Relaxed structures from a DFT study of an adlayer of atomic B on Ni(111)

They can include metastable forms and reference structures, such as a clean host or a free molecule. Learned potentials proposed many of the starting structures, and made any amorphous part.

A slab (BNi64, net moment 37.3 μB), relaxed in rev-vdW-DF2 with the first 32 atoms held:
65
Lattice="9.8909 0 0 -4.9455 8.5658 0 0 0 22.5" pbc="T T F"
Ni 0 0 6
Ni 2.473 0 6
Ni 4.946 0 6
Ni 7.418 0 6
Ni -1.236 2.141 6
Ni 1.236 2.141 6
Ni 3.709 2.141 6
Ni 6.182 2.141 6
Ni -2.473 4.283 6
Ni 0 4.283 6
Ni 2.473 4.283 6
Ni 4.946 4.283 6
Ni -3.709 6.424 6
Ni -1.236 6.424 6
Ni 1.236 6.424 6
Ni 3.709 6.424 6
Ni 0 1.428 8.019
Ni 2.473 1.428 8.019
Ni 4.946 1.428 8.019
Ni 7.418 1.428 8.019
Ni -1.236 3.569 8.019
Ni 1.236 3.569 8.019
Ni 3.709 3.569 8.019
Ni 6.182 3.569 8.019
Ni -2.473 5.71 8.019
Ni 0 5.71 8.019
Ni 2.473 5.71 8.019
Ni 4.946 5.71 8.019
Ni -3.709 7.852 8.019
Ni -1.236 7.852 8.019
Ni 1.236 7.852 8.019
Ni 3.709 7.852 8.019
Ni 6.186 0.714 10.027
Ni 1.242 0.774 10.015
Ni 0 2.861 10.041
Ni 2.482 2.862 10.041
Ni 4.952 2.851 10.028
Ni 7.42 2.851 10.027
Ni -1.226 4.985 10.041
Ni 1.241 4.994 10.036
Ni 3.708 4.985 10.041
Ni -2.412 7.103 10.013
Ni 0.015 7.135 10.041
Ni 2.467 7.135 10.041
Ni 4.895 7.103 10.014
Ni 3.715 0.712 10.059
Ni 8.659 0.711 10.059
Ni 6.187 4.993 10.059
B -3.705 7.849 11.236
Ni 6.187 2.139 12.028
Ni -1.241 2.162 12.036
Ni 3.723 2.162 12.037
Ni -2.453 4.261 12.036
Ni 0.009 4.283 12.044
Ni 2.472 4.283 12.045
Ni 4.935 4.261 12.037
Ni 1.241 6.416 12.044
Ni 0.029 8.559 12.036
Ni 2.452 8.56 12.036
Ni 1.242 2.156 12.057
Ni -1.217 6.413 12.058
Ni 3.699 6.413 12.057
Ni 2.585 0.062 12.29
Ni 9.786 0.061 12.295
Ni 6.185 6.296 12.291

A slab (BNi64, net moment 38.2 μB), relaxed in rev-vdW-DF2 with the first 32 atoms held:
65
Lattice="9.8909 0 0 -4.9455 8.5658 0 0 0 22.5" pbc="T T F"
Ni 0 0 6
Ni 2.473 0 6
Ni 4.946 0 6
Ni 7.418 0 6
Ni -1.236 2.141 6
Ni 1.236 2.141 6
Ni 3.709 2.141 6
Ni 6.182 2.141 6
Ni -2.473 4.283 6
Ni 0 4.283 6
Ni 2.473 4.283 6
Ni 4.946 4.283 6
Ni -3.709 6.424 6
Ni -1.236 6.424 6
Ni 1.236 6.424 6
Ni 3.709 6.424 6
Ni 0 1.428 8.019
Ni 2.473 1.428 8.019
Ni 4.946 1.428 8.019
Ni 7.418 1.428 8.019
Ni -1.236 3.569 8.019
Ni 1.236 3.569 8.019
Ni 3.709 3.569 8.019
Ni 6.182 3.569 8.019
Ni -2.473 5.71 8.019
Ni 0 5.71 8.019
Ni 2.473 5.71 8.019
Ni 4.946 5.71 8.019
Ni -3.709 7.852 8.019
Ni -1.236 7.852 8.019
Ni 1.236 7.852 8.019
Ni 3.709 7.852 8.019
Ni 1.241 0.707 10.033
Ni 3.714 0.711 10.031
Ni 6.186 0.716 10.036
Ni 8.659 0.711 10.031
Ni 0.001 2.854 10.032
Ni 2.481 2.855 10.033
Ni 4.955 2.854 10.033
Ni 7.419 2.854 10.033
Ni -1.236 4.997 10.033
Ni 1.241 4.995 10.03
Ni 3.716 4.998 10.033
Ni 6.186 4.994 10.026
Ni -2.467 7.13 10.033
Ni 0.001 7.134 10.037
Ni 2.48 7.134 10.036
Ni 4.948 7.131 10.033
Ni -0.003 0.014 12.032
Ni 2.486 0.013 12.033
Ni -1.221 2.126 12.033
Ni 1.241 2.138 12.031
Ni 3.705 2.123 12.033
Ni 6.187 2.124 12.039
Ni 0.022 4.278 12.031
Ni 2.46 4.281 12.032
Ni -1.217 6.43 12.038
Ni 1.241 6.424 12.031
Ni 3.701 6.429 12.038
Ni 0.006 8.563 12.031
Ni 2.476 8.563 12.031
Ni -2.406 4.246 12.068
Ni 4.885 4.242 12.067
Ni -3.701 6.497 12.068
B 6.181 4.997 13.156

A slab (B4Ni64, net moment 31.9 μB), relaxed in rev-vdW-DF2 with the first 32 atoms held:
68
Lattice="9.8909 0 0 -4.9455 8.5658 0 0 0 22.5" pbc="T T F"
Ni 0 0 6
Ni 2.473 0 6
Ni 4.946 0 6
Ni 7.418 0 6
Ni -1.236 2.141 6
Ni 1.236 2.141 6
Ni 3.709 2.141 6
Ni 6.182 2.141 6
Ni -2.473 4.283 6
Ni 0 4.283 6
Ni 2.473 4.283 6
Ni 4.946 4.283 6
Ni -3.709 6.424 6
Ni -1.236 6.424 6
Ni 1.236 6.424 6
Ni 3.709 6.424 6
Ni 0 1.428 8.019
Ni 2.473 1.428 8.019
Ni 4.946 1.428 8.019
Ni 7.418 1.428 8.019
Ni -1.236 3.569 8.019
Ni 1.236 3.569 8.019
Ni 3.709 3.569 8.019
Ni 6.182 3.569 8.019
Ni -2.473 5.71 8.019
Ni 0 5.71 8.019
Ni 2.473 5.71 8.019
Ni 4.946 5.71 8.019
Ni -3.709 7.852 8.019
Ni -1.236 7.852 8.019
Ni 1.236 7.852 8.019
Ni 3.709 7.852 8.019
Ni 8.662 0.72 10.017
Ni 3.724 0.756 10.018
Ni 2.485 2.876 9.998
Ni 7.416 2.87 9.988
Ni 3.714 4.99 10.026
Ni 6.182 4.982 10.023
Ni -2.499 7.11 10.039
Ni 4.942 7.141 10.047
Ni 1.236 0.713 10.055
Ni 6.207 0.707 10.076
Ni 0.009 2.838 10.125
Ni 4.953 2.845 10.055
Ni -1.212 4.984 10.056
Ni 1.232 4.997 10.055
Ni 0.015 7.132 10.087
Ni 2.471 7.135 10.055
B -1.366 7.968 11.389
B 8.105 2.024 11.617
B 1.706 2.064 11.6
B 4.993 7.928 11.929
Ni 2.504 4.22 12.032
Ni 4.954 4.228 12.036
Ni 7.425 4.229 12.006
Ni 3.745 6.36 12.046
Ni 7.652 0.005 12.088
Ni -0.057 1.254 12.145
Ni 3.683 2.063 12.096
Ni 6.2 2.127 12.111
Ni 0.056 4.21 12.141
Ni 6.189 6.337 12.054
Ni 1.314 6.372 12.079
Ni -1.197 6.269 12.213
Ni 0.219 8.555 12.23
Ni 2.059 0.1 12.335
Ni 1.386 2.61 13.391
Ni -1.373 2.697 13.384

A slab (B4Ni64, net moment 31.9 μB), relaxed in rev-vdW-DF2 with the first 32 atoms held:
68
Lattice="9.8909 0 0 -4.9455 8.5658 0 0 0 22.5" pbc="T T F"
Ni 0 0 6
Ni 2.473 0 6
Ni 4.946 0 6
Ni 7.418 0 6
Ni -1.236 2.141 6
Ni 1.236 2.141 6
Ni 3.709 2.141 6
Ni 6.182 2.141 6
Ni -2.473 4.283 6
Ni 0 4.283 6
Ni 2.473 4.283 6
Ni 4.946 4.283 6
Ni -3.709 6.424 6
Ni -1.236 6.424 6
Ni 1.236 6.424 6
Ni 3.709 6.424 6
Ni 0 1.428 8.019
Ni 2.473 1.428 8.019
Ni 4.946 1.428 8.019
Ni 7.418 1.428 8.019
Ni -1.236 3.569 8.019
Ni 1.236 3.569 8.019
Ni 3.709 3.569 8.019
Ni 6.182 3.569 8.019
Ni -2.473 5.71 8.019
Ni 0 5.71 8.019
Ni 2.473 5.71 8.019
Ni 4.946 5.71 8.019
Ni -3.709 7.852 8.019
Ni -1.236 7.852 8.019
Ni 1.236 7.852 8.019
Ni 3.709 7.852 8.019
Ni 1.245 0.712 10.025
Ni 3.713 0.735 10.044
Ni 8.653 0.72 10.034
Ni 2.473 2.879 9.985
Ni 7.426 2.853 9.992
Ni 3.688 4.991 10.04
Ni 6.192 4.955 9.968
Ni 6.163 0.727 10.056
Ni 4.943 2.873 10.055
Ni -1.208 5.014 10.052
Ni 1.215 5.02 10.051
Ni 5.011 7.067 10.054
Ni -2.472 7.162 10.076
Ni -0.009 7.163 10.058
Ni 2.48 7.155 10.085
Ni 0.004 2.84 10.219
B 4.12 7.958 11.514
B 1.688 2.023 11.572
B 8.17 2.018 11.618
B -3.212 5.949 11.572
Ni -2.41 4.222 12.019
Ni 2.398 4.233 12.008
Ni 5.023 4.473 12.027
Ni 4.9 0.054 12.058
Ni 2.455 0.189 12.104
Ni 3.711 2.243 12.076
Ni 6.176 2.212 12.079
Ni -1.334 6.487 12.104
Ni 1.114 6.457 12.067
Ni 7.381 0.116 12.173
Ni -0.002 1.037 12.162
Ni -0.012 4.345 12.195
Ni 3.46 6.294 12.184
Ni 5.65 7.181 12.543
Ni 1.297 2.628 13.329
Ni -1.268 2.631 13.355

A slab (B4Ni64, net moment 31.9 μB), relaxed in rev-vdW-DF2 with the first 32 atoms held:
68
Lattice="9.8909 0 0 -4.9455 8.5658 0 0 0 22.5" pbc="T T F"
Ni 0 0 6
Ni 2.473 0 6
Ni 4.946 0 6
Ni 7.418 0 6
Ni -1.236 2.141 6
Ni 1.236 2.141 6
Ni 3.709 2.141 6
Ni 6.182 2.141 6
Ni -2.473 4.283 6
Ni 0 4.283 6
Ni 2.473 4.283 6
Ni 4.946 4.283 6
Ni -3.709 6.424 6
Ni -1.236 6.424 6
Ni 1.236 6.424 6
Ni 3.709 6.424 6
Ni 0 1.428 8.019
Ni 2.473 1.428 8.019
Ni 4.946 1.428 8.019
Ni 7.418 1.428 8.019
Ni -1.236 3.569 8.019
Ni 1.236 3.569 8.019
Ni 3.709 3.569 8.019
Ni 6.182 3.569 8.019
Ni -2.473 5.71 8.019
Ni 0 5.71 8.019
Ni 2.473 5.71 8.019
Ni 4.946 5.71 8.019
Ni -3.709 7.852 8.019
Ni -1.236 7.852 8.019
Ni 1.236 7.852 8.019
Ni 3.709 7.852 8.019
Ni 6.134 0.701 9.979
Ni 8.703 0.742 9.981
Ni 2.486 2.852 10.042
Ni 1.246 4.996 10.05
Ni 6.153 4.953 9.988
Ni 2.45 7.12 10.031
Ni -2.418 7.157 9.981
Ni 1.26 0.705 10.133
Ni 3.727 0.725 10.071
Ni 7.425 2.839 10.129
Ni 0.032 2.867 10.073
Ni 4.957 2.854 10.053
Ni -1.236 4.984 10.11
Ni 3.71 4.991 10.065
Ni 0.019 7.131 10.078
Ni 4.916 7.121 10.102
B 7.39 1.049 11.407
B -2.746 5.844 11.396
B 3.517 8.023 11.435
B -3.618 7.577 11.457
Ni 5.092 0.043 12.071
Ni 1.33 2.186 12.097
Ni 3.788 2.216 12.051
Ni 0.104 4.312 12.089
Ni 2.543 4.298 12.056
Ni 5.059 4.342 12.059
Ni 1.347 6.443 12.087
Ni -1.096 2.173 12.195
Ni -1.084 6.483 12.224
Ni 2.677 0.105 12.278
Ni 6.183 2.225 12.287
Ni -2.357 4.236 12.328
Ni 3.796 6.352 12.327
Ni 0.106 0.051 12.521
Ni 6.201 6.374 12.975
Ni 2.458 8.503 12.968

A slab (B4Ni64, net moment 31.5 μB), relaxed in rev-vdW-DF2 with the first 32 atoms held:
68
Lattice="9.8909 0 0 -4.9455 8.5658 0 0 0 22.5" pbc="T T F"
Ni 0 0 6
Ni 2.473 0 6
Ni 4.946 0 6
Ni 7.418 0 6
Ni -1.236 2.141 6
Ni 1.236 2.141 6
Ni 3.709 2.141 6
Ni 6.182 2.141 6
Ni -2.473 4.283 6
Ni 0 4.283 6
Ni 2.473 4.283 6
Ni 4.946 4.283 6
Ni -3.709 6.424 6
Ni -1.236 6.424 6
Ni 1.236 6.424 6
Ni 3.709 6.424 6
Ni 0 1.428 8.019
Ni 2.473 1.428 8.019
Ni 4.946 1.428 8.019
Ni 7.418 1.428 8.019
Ni -1.236 3.569 8.019
Ni 1.236 3.569 8.019
Ni 3.709 3.569 8.019
Ni 6.182 3.569 8.019
Ni -2.473 5.71 8.019
Ni 0 5.71 8.019
Ni 2.473 5.71 8.019
Ni 4.946 5.71 8.019
Ni -3.709 7.852 8.019
Ni -1.236 7.852 8.019
Ni 1.236 7.852 8.019
Ni 3.709 7.852 8.019
Ni 6.159 0.691 10.046
Ni 4.959 2.804 9.967
Ni 7.352 2.793 10.03
Ni 6.193 4.975 9.998
Ni -1.239 5.061 10.034
Ni 0.013 7.148 10.04
Ni -2.438 7.205 9.95
Ni 1.208 0.733 10.069
Ni 3.686 0.718 10.064
Ni 8.646 0.689 10.065
Ni 0.001 2.85 10.071
Ni 2.468 2.861 10.107
Ni 1.231 5 10.073
Ni 3.718 5.019 10.089
Ni 2.484 7.135 10.057
Ni 4.99 7.114 10.173
B -1.384 3.625 11.304
B 4.093 3.639 11.451
B -3.127 6.287 11.479
B 5.127 5.41 11.625
Ni 7.289 0.007 12.048
Ni 1.176 6.426 12.046
Ni 9.766 0.013 12.129
Ni 1.123 2.085 12.119
Ni 5.99 2.173 12.083
Ni -1.256 6.42 12.116
Ni -2.643 8.412 12.058
Ni -0.091 8.537 12.058
Ni 3.538 1.978 12.243
Ni 2.363 4.255 12.192
Ni 8.513 2.031 12.284
Ni 0.011 4.331 12.32
Ni 7.067 4.442 12.315
Ni 3.549 6.449 12.252
Ni 4.738 4.215 13.128
Ni 5.833 6.574 13.092

A slab (B6Ni64, net moment 29.2 μB), relaxed in rev-vdW-DF2 with the first 32 atoms held:
70
Lattice="9.8909 0 0 -4.9455 8.5658 0 0 0 22.5" pbc="T T F"
Ni 0 0 6
Ni 2.473 0 6
Ni 4.946 0 6
Ni 7.418 0 6
Ni -1.236 2.141 6
Ni 1.236 2.141 6
Ni 3.709 2.141 6
Ni 6.182 2.141 6
Ni -2.473 4.283 6
Ni 0 4.283 6
Ni 2.473 4.283 6
Ni 4.946 4.283 6
Ni -3.709 6.424 6
Ni -1.236 6.424 6
Ni 1.236 6.424 6
Ni 3.709 6.424 6
Ni 0 1.428 8.019
Ni 2.473 1.428 8.019
Ni 4.946 1.428 8.019
Ni 7.418 1.428 8.019
Ni -1.236 3.569 8.019
Ni 1.236 3.569 8.019
Ni 3.709 3.569 8.019
Ni 6.182 3.569 8.019
Ni -2.473 5.71 8.019
Ni 0 5.71 8.019
Ni 2.473 5.71 8.019
Ni 4.946 5.71 8.019
Ni -3.709 7.852 8.019
Ni -1.236 7.852 8.019
Ni 1.236 7.852 8.019
Ni 3.709 7.852 8.019
Ni 3.692 0.689 10.038
Ni 6.163 0.728 10.04
Ni 4.927 2.842 9.974
Ni 2.482 2.871 9.979
Ni -2.458 7.125 9.987
Ni 0.017 7.136 10.036
Ni 2.484 7.178 10.018
Ni 1.242 0.7 10.117
Ni 8.69 0.727 10.104
Ni 0.029 2.841 10.072
Ni 7.396 2.83 10.074
Ni -1.224 4.965 10.065
Ni 1.245 5.004 10.087
Ni 3.741 5.003 10.074
Ni 6.192 4.971 10.064
Ni 4.948 7.096 10.066
B -1.291 2.824 11.635
B -3.206 6.276 11.587
B 3.405 6.457 11.594
B 1.516 2.996 11.695
B 4.418 3.617 11.723
Ni 4.873 0.032 12.036
Ni 7.323 0.079 12.059
Ni 3.281 2.055 12.057
Ni 5.876 2.269 12.052
Ni -1.136 6.389 12.054
Ni 1.274 6.507 12.061
Ni -2.496 8.371 12.057
Ni 0.237 1.623 12.226
Ni 0.056 4.235 12.174
Ni 7.367 4.331 12.161
Ni 2.649 4.523 12.203
Ni 4.988 5.372 12.294
Ni 5.128 7.83 12.288
B 8.825 0.336 13.267
Ni 7.938 2.07 13.266
Ni -3.103 6.456 13.471
Ni 3.301 6.927 13.463

A slab (B6Ni64, net moment 28.5 μB), relaxed in rev-vdW-DF2 with the first 32 atoms held:
70
Lattice="9.8909 0 0 -4.9455 8.5658 0 0 0 22.5" pbc="T T F"
Ni 0 0 6
Ni 2.473 0 6
Ni 4.946 0 6
Ni 7.418 0 6
Ni -1.236 2.141 6
Ni 1.236 2.141 6
Ni 3.709 2.141 6
Ni 6.182 2.141 6
Ni -2.473 4.283 6
Ni 0 4.283 6
Ni 2.473 4.283 6
Ni 4.946 4.283 6
Ni -3.709 6.424 6
Ni -1.236 6.424 6
Ni 1.236 6.424 6
Ni 3.709 6.424 6
Ni 0 1.428 8.019
Ni 2.473 1.428 8.019
Ni 4.946 1.428 8.019
Ni 7.418 1.428 8.019
Ni -1.236 3.569 8.019
Ni 1.236 3.569 8.019
Ni 3.709 3.569 8.019
Ni 6.182 3.569 8.019
Ni -2.473 5.71 8.019
Ni 0 5.71 8.019
Ni 2.473 5.71 8.019
Ni 4.946 5.71 8.019
Ni -3.709 7.852 8.019
Ni -1.236 7.852 8.019
Ni 1.236 7.852 8.019
Ni 3.709 7.852 8.019
Ni 1.225 0.735 10.046
Ni 3.7 0.731 9.991
Ni 2.415 2.835 9.999
Ni 4.963 2.816 9.965
Ni -1.216 5.045 10.038
Ni 1.264 5.012 9.986
Ni -2.449 7.165 10.027
Ni 2.472 7.165 9.964
Ni 6.208 0.75 10.057
Ni 8.673 0.671 10.07
Ni -0.037 2.88 10.1
Ni 7.449 2.872 10.052
Ni 5 7.077 10.072
Ni 0.04 7.167 10.06
Ni 3.705 4.923 10.196
Ni 6.198 4.954 10.283
B 3.752 7.441 11.524
B 2.16 4.037 11.583
B 4.881 3.841 11.657
B 4.747 5.679 11.746
Ni 2.471 0.215 12.02
Ni 4.863 0.231 12.041
Ni 3.627 2.268 11.962
Ni -1.18 6.644 12.042
B 0.765 7.032 12.05
Ni 8.483 1.96 12.073
Ni 6.132 2.318 12.077
Ni 2.402 6.04 12.064
Ni 0.1 0.166 12.173
Ni 1.16 2.419 12.211
Ni -2.018 4.295 12.171
Ni 0.364 4.871 12.184
Ni -3.486 6.691 12.187
Ni 2.272 8.491 12.207
B -0.462 3.333 12.84
Ni 3.458 4.285 13.091
Ni 5.796 4.646 13.152
Ni 4.28 6.713 13.336

A slab (B6Ni64, net moment 29.2 μB), relaxed in rev-vdW-DF2 with the first 32 atoms held:
70
Lattice="9.8909 0 0 -4.9455 8.5658 0 0 0 22.5" pbc="T T F"
Ni 0 0 6
Ni 2.473 0 6
Ni 4.946 0 6
Ni 7.418 0 6
Ni -1.236 2.141 6
Ni 1.236 2.141 6
Ni 3.709 2.141 6
Ni 6.182 2.141 6
Ni -2.473 4.283 6
Ni 0 4.283 6
Ni 2.473 4.283 6
Ni 4.946 4.283 6
Ni -3.709 6.424 6
Ni -1.236 6.424 6
Ni 1.236 6.424 6
Ni 3.709 6.424 6
Ni 0 1.428 8.019
Ni 2.473 1.428 8.019
Ni 4.946 1.428 8.019
Ni 7.418 1.428 8.019
Ni -1.236 3.569 8.019
Ni 1.236 3.569 8.019
Ni 3.709 3.569 8.019
Ni 6.182 3.569 8.019
Ni -2.473 5.71 8.019
Ni 0 5.71 8.019
Ni 2.473 5.71 8.019
Ni 4.946 5.71 8.019
Ni -3.709 7.852 8.019
Ni -1.236 7.852 8.019
Ni 1.236 7.852 8.019
Ni 3.709 7.852 8.019
Ni 1.283 0.713 10.017
Ni 3.747 0.722 10.028
Ni 6.192 0.708 10.024
Ni 8.737 0.7 10.037
Ni 2.481 2.831 9.997
Ni 4.971 2.825 9.987
Ni 7.45 2.939 10.03
Ni -1.229 5.024 10.048
Ni 1.212 4.999 9.988
Ni 0.024 7.152 10.037
Ni 2.469 7.158 9.991
Ni 0.011 2.848 10.105
Ni -2.459 7.144 10.067
Ni 3.679 4.962 10.186
Ni 6.158 4.993 10.194
Ni 4.928 7.103 10.18
B 7.46 1.495 11.279
B 1.883 3.957 11.529
B 4.963 3.852 11.654
B 4.889 5.689 11.745
B 3.309 6.567 11.663
Ni 5.045 0.039 12.043
Ni 2.665 0.084 12.036
Ni 3.731 2.283 12.043
Ni 1.362 6.29 12.037
Ni -1.058 6.439 12.038
Ni 0.294 0.037 12.071
Ni 1.335 2.163 12.113
Ni -2.3 4.293 12.117
Ni 0.033 4.261 12.125
Ni 6.112 2.328 12.329
Ni -3.365 6.565 12.34
Ni 2.557 8.398 12.271
Ni -1.107 2.07 12.532
Ni 3.244 4.72 12.655
Ni 5.564 4.61 13.323
B 8.939 0.329 13.432
Ni 4.248 6.89 13.368

A slab (B8Ni64, net moment 26.4 μB), relaxed in rev-vdW-DF2 with the first 32 atoms held:
72
Lattice="9.8909 0 0 -4.9455 8.5658 0 0 0 22.5" pbc="T T F"
Ni 0 0 6
Ni 2.473 0 6
Ni 4.946 0 6
Ni 7.418 0 6
Ni -1.236 2.141 6
Ni 1.236 2.141 6
Ni 3.709 2.141 6
Ni 6.182 2.141 6
Ni -2.473 4.283 6
Ni 0 4.283 6
Ni 2.473 4.283 6
Ni 4.946 4.283 6
Ni -3.709 6.424 6
Ni -1.236 6.424 6
Ni 1.236 6.424 6
Ni 3.709 6.424 6
Ni 0 1.428 8.019
Ni 2.473 1.428 8.019
Ni 4.946 1.428 8.019
Ni 7.418 1.428 8.019
Ni -1.236 3.569 8.019
Ni 1.236 3.569 8.019
Ni 3.709 3.569 8.019
Ni 6.182 3.569 8.019
Ni -2.473 5.71 8.019
Ni 0 5.71 8.019
Ni 2.473 5.71 8.019
Ni 4.946 5.71 8.019
Ni -3.709 7.852 8.019
Ni -1.236 7.852 8.019
Ni 1.236 7.852 8.019
Ni 3.709 7.852 8.019
Ni 2.485 7.139 9.948
Ni 1.264 0.703 10.031
Ni 6.204 0.709 9.981
Ni 0.02 2.807 10.017
Ni 4.96 2.825 10.037
Ni -1.186 4.973 10.05
Ni 1.254 5.021 10.041
Ni 3.698 5.024 9.969
Ni -2.47 7.115 10.048
Ni 4.972 7.129 10.017
Ni 3.76 0.724 10.052
Ni 7.455 2.854 10.093
Ni 0.055 7.149 10.058
Ni 8.657 0.669 10.21
Ni 2.473 2.821 10.284
Ni 6.166 5.014 10.424
B 7.172 1.456 11.527
B 4.524 4.13 11.461
B 3.656 7.36 11.522
B -1.27 7.813 11.498
B 6.177 3.259 11.619
B 0.975 1.892 11.653
B 5.305 6.389 11.833
Ni 0.354 4.009 12.014
Ni 5.277 0.234 12.144
Ni 2.631 4.523 12.095
Ni -0.591 6.128 12.142
Ni 1.652 6.63 12.058
Ni 2.602 0.712 12.17
Ni -1.998 4.218 12.234
Ni -4.67 8.452 12.23
Ni -0.915 2.054 12.313
Ni -2.824 6.82 12.472
Ni 4.241 2.521 12.564
Ni 7.698 0.031 12.764
Ni 5.701 4.718 13.001
Ni 6.588 2.215 13.199
Ni 3.849 6.297 13.199
Ni 1.83 2.648 13.257
B 3.871 4.228 13.453

A slab (B8Ni64, net moment 25.3 μB), relaxed in rev-vdW-DF2 with the first 32 atoms held:
72
Lattice="9.8909 0 0 -4.9455 8.5658 0 0 0 22.5" pbc="T T F"
Ni 0 0 6
Ni 2.473 0 6
Ni 4.946 0 6
Ni 7.418 0 6
Ni -1.236 2.141 6
Ni 1.236 2.141 6
Ni 3.709 2.141 6
Ni 6.182 2.141 6
Ni -2.473 4.283 6
Ni 0 4.283 6
Ni 2.473 4.283 6
Ni 4.946 4.283 6
Ni -3.709 6.424 6
Ni -1.236 6.424 6
Ni 1.236 6.424 6
Ni 3.709 6.424 6
Ni 0 1.428 8.019
Ni 2.473 1.428 8.019
Ni 4.946 1.428 8.019
Ni 7.418 1.428 8.019
Ni -1.236 3.569 8.019
Ni 1.236 3.569 8.019
Ni 3.709 3.569 8.019
Ni 6.182 3.569 8.019
Ni -2.473 5.71 8.019
Ni 0 5.71 8.019
Ni 2.473 5.71 8.019
Ni 4.946 5.71 8.019
Ni -3.709 7.852 8.019
Ni -1.236 7.852 8.019
Ni 1.236 7.852 8.019
Ni 3.709 7.852 8.019
Ni 6.169 0.703 9.948
Ni 1.277 0.725 10.027
Ni 0.056 2.832 10.009
Ni 4.979 2.835 9.957
Ni -1.185 4.957 10.05
Ni 0.027 7.121 10.036
Ni 4.994 7.14 9.985
Ni 2.427 7.161 9.99
Ni 3.758 0.71 10.089
Ni 8.656 0.661 10.144
Ni 7.469 2.828 10.092
Ni 1.253 5.004 10.055
Ni 3.698 5.109 10.148
Ni -2.474 7.116 10.052
Ni 6.211 4.972 10.303
Ni 2.533 2.87 10.447
B 7.124 1.359 11.482
B 4.183 3.782 11.457
B 3.672 7.115 11.481
B -1.29 7.759 11.534
B 1.05 1.98 11.575
B 6.144 3.148 11.572
B 5.301 6.203 11.721
Ni 0.556 3.97 12.107
Ni -0.517 6.083 12.121
Ni 0.476 8.509 12.101
Ni 2.574 0.657 12.189
Ni -0.981 2.096 12.162
Ni -2.051 4.241 12.211
Ni 1.828 6.254 12.15
Ni -4.63 8.345 12.182
Ni 4.395 2.149 12.405
Ni -2.834 6.647 12.438
Ni 2.836 8.481 12.708
Ni 2.86 4.147 12.764
Ni 5.467 4.503 12.829
Ni 6.655 2.133 13.18
Ni 3.995 6.334 13.218
B 9.31 0.821 13.529
Ni 1.02 1.939 13.519

A slab (B8Ni64, net moment 27.2 μB), relaxed in rev-vdW-DF2 with the first 32 atoms held:
72
Lattice="9.8909 0 0 -4.9455 8.5658 0 0 0 22.5" pbc="T T F"
Ni 0 0 6
Ni 2.473 0 6
Ni 4.946 0 6
Ni 7.418 0 6
Ni -1.236 2.141 6
Ni 1.236 2.141 6
Ni 3.709 2.141 6
Ni 6.182 2.141 6
Ni -2.473 4.283 6
Ni 0 4.283 6
Ni 2.473 4.283 6
Ni 4.946 4.283 6
Ni -3.709 6.424 6
Ni -1.236 6.424 6
Ni 1.236 6.424 6
Ni 3.709 6.424 6
Ni 0 1.428 8.019
Ni 2.473 1.428 8.019
Ni 4.946 1.428 8.019
Ni 7.418 1.428 8.019
Ni -1.236 3.569 8.019
Ni 1.236 3.569 8.019
Ni 3.709 3.569 8.019
Ni 6.182 3.569 8.019
Ni -2.473 5.71 8.019
Ni 0 5.71 8.019
Ni 2.473 5.71 8.019
Ni 4.946 5.71 8.019
Ni -3.709 7.852 8.019
Ni -1.236 7.852 8.019
Ni 1.236 7.852 8.019
Ni 3.709 7.852 8.019
Ni 5.013 7.13 9.94
Ni 4.942 2.832 10.04
Ni 7.416 2.833 10.014
Ni 2.453 2.879 9.968
Ni -1.262 5.019 10.036
Ni 1.203 5.018 10.013
Ni -2.447 7.135 10.041
Ni 0.013 7.175 9.978
Ni 1.26 0.695 10.055
Ni 3.681 0.741 10.124
Ni 6.173 0.685 10.057
Ni 8.664 0.691 10.099
Ni 6.186 4.961 10.057
Ni 2.473 7.102 10.113
Ni 0.011 2.86 10.177
Ni 3.718 4.974 10.262
B 3.943 7.66 11.429
B 3.659 3.15 11.54
B 5.23 6.079 11.558
B -1.007 6.604 11.555
B 7.274 3.751 11.815
Ni 6.116 2.056 12.014
Ni 0.994 6.381 12.047
Ni 2.185 1.753 12.053
Ni 8.442 2.185 12.117
Ni -2.674 5.651 12.135
Ni -0.097 8.551 12.117
B 0.463 2.635 12.201
Ni 1.869 4.114 12.165
Ni -0.532 4.428 12.214
Ni -2.457 8.075 12.242
Ni 0.18 0.504 12.327
Ni 5.229 4.277 12.338
Ni 2.374 8.489 12.283
Ni 3.36 6.029 12.63
Ni 4.123 2.236 13.225
B 3.493 4.084 13.179
Ni 5.584 6.926 13.307
B 3.901 7.851 13.262
Ni -0.956 6.647 13.466
